Relaxed surfaces of ScNaYbS3 (C2/m)

Miller indices refer to the conventional cell with roughly a = 6.7 Å, b = 11.6 Å, c = 6.9 Å, beta = 108.8°. A slab's termination, or an adsorbate's site, needn't be the most stable one. Unless it was free, the lattice is the bulk crystal's, which may come from another functional.

A (10-1) slab (8 Na, 24 S, 8 Sc and 8 Yb atoms), relaxed in r2SCAN:
48
Lattice="7.7006 0 0 0 11.7152 0 0 0 23.5286" pbc="T T F"
S 1.773 0 7.541
Na 3.861 5.858 7.495
Na 7.691 5.858 7.521
S 5.908 0 7.622
S 5.867 3.654 7.587
S 5.867 8.061 7.587
Yb 3.839 1.883 7.819
S 1.841 3.693 7.763
S 1.841 8.022 7.763
Yb 3.839 9.832 7.819
Sc 7.689 1.93 7.945
Sc 7.689 9.785 7.945
Yb 5.76 3.976 10.333
S 3.723 5.858 10.296
Yb 5.76 7.739 10.333
Na 1.925 0 10.434
Na 5.737 0 10.428
S 0.039 2.079 10.416
Sc 1.917 3.946 10.354
S 0.103 5.858 10.374
Sc 1.917 7.769 10.354
S 0.039 9.636 10.416
S 3.776 2.091 10.516
S 3.776 9.624 10.516
S 1.963 3.766 13.013
S 1.963 7.949 13.013
S 5.7 3.778 13.113
Na 0.002 5.858 13.1
Na 3.814 5.858 13.094
S 5.7 7.937 13.113
S 2.016 0 13.232
S 5.636 0 13.155
Sc 3.822 1.912 13.175
Yb 7.68 1.881 13.195
Sc 3.822 9.804 13.175
Yb 7.68 9.834 13.195
Sc 5.75 3.927 15.584
Sc 5.75 7.788 15.584
Yb 1.9 3.975 15.71
Yb 1.9 7.74 15.71
S 3.898 2.164 15.765
S 3.898 9.551 15.765
S 7.572 2.204 15.942
S 7.532 5.858 15.906
S 7.572 9.511 15.942
Na 1.878 0 16.034
Na 5.749 0 16.008
S 3.966 5.858 15.987

A (131) slab (8 Na, 24 S, 8 Sc and 8 Yb atoms), relaxed in r2SCAN:
48
Lattice="8.6696 0 0 -3.4254 10.2924 0 0 0 23.76" pbc="T T F"
S 1.297 0.303 7.505
S -0.592 5.651 7.542
Na 3.929 1.311 7.673
S 3.236 3.958 7.726
Na 2.201 6.448 7.701
Yb 0.585 3.059 7.835
S 5.036 7.293 7.79
Yb 3.938 9.875 7.796
S 6.625 2.292 7.877
S 1.277 8.979 7.88
Sc 5.715 4.758 7.991
Sc -1.2 8.206 7.977
Na 1.405 0.491 10.395
Na -0.295 5.626 10.436
Sc 6.604 2.181 10.509
Yb 3.097 3.897 10.476
S 5.724 4.689 10.462
Yb 4.892 7.362 10.535
S -1.123 8.232 10.471
Sc 1.431 9.063 10.486
S 3.877 9.945 10.457
S 4.168 1.314 10.561
S 0.457 3.012 10.577
S 2.317 6.578 10.661
S 1.418 8.983 13.099
S 6.704 2.256 13.183
S 2.994 3.954 13.199
Yb -1.157 8.199 13.225
S 1.437 0.579 13.298
Yb 4.064 1.372 13.284
Sc 0.557 3.087 13.251
S -0.141 5.616 13.303
Sc 2.305 6.499 13.274
S 4.859 7.329 13.289
Na 4.031 9.936 13.324
Na 5.756 4.778 13.365
Sc 1.446 0.511 15.769
Sc 4.936 7.355 15.783
Yb 6.576 2.21 15.925
S 0.536 2.977 15.883
S 2.458 6.582 15.88
S 3.925 1.311 16.034
Yb -0.203 5.686 15.964
S -1.3 8.268 15.97
Na 3.233 3.957 16.087
Na 1.535 9.113 16.059
S 4.328 9.91 16.218
S 5.864 4.966 16.255
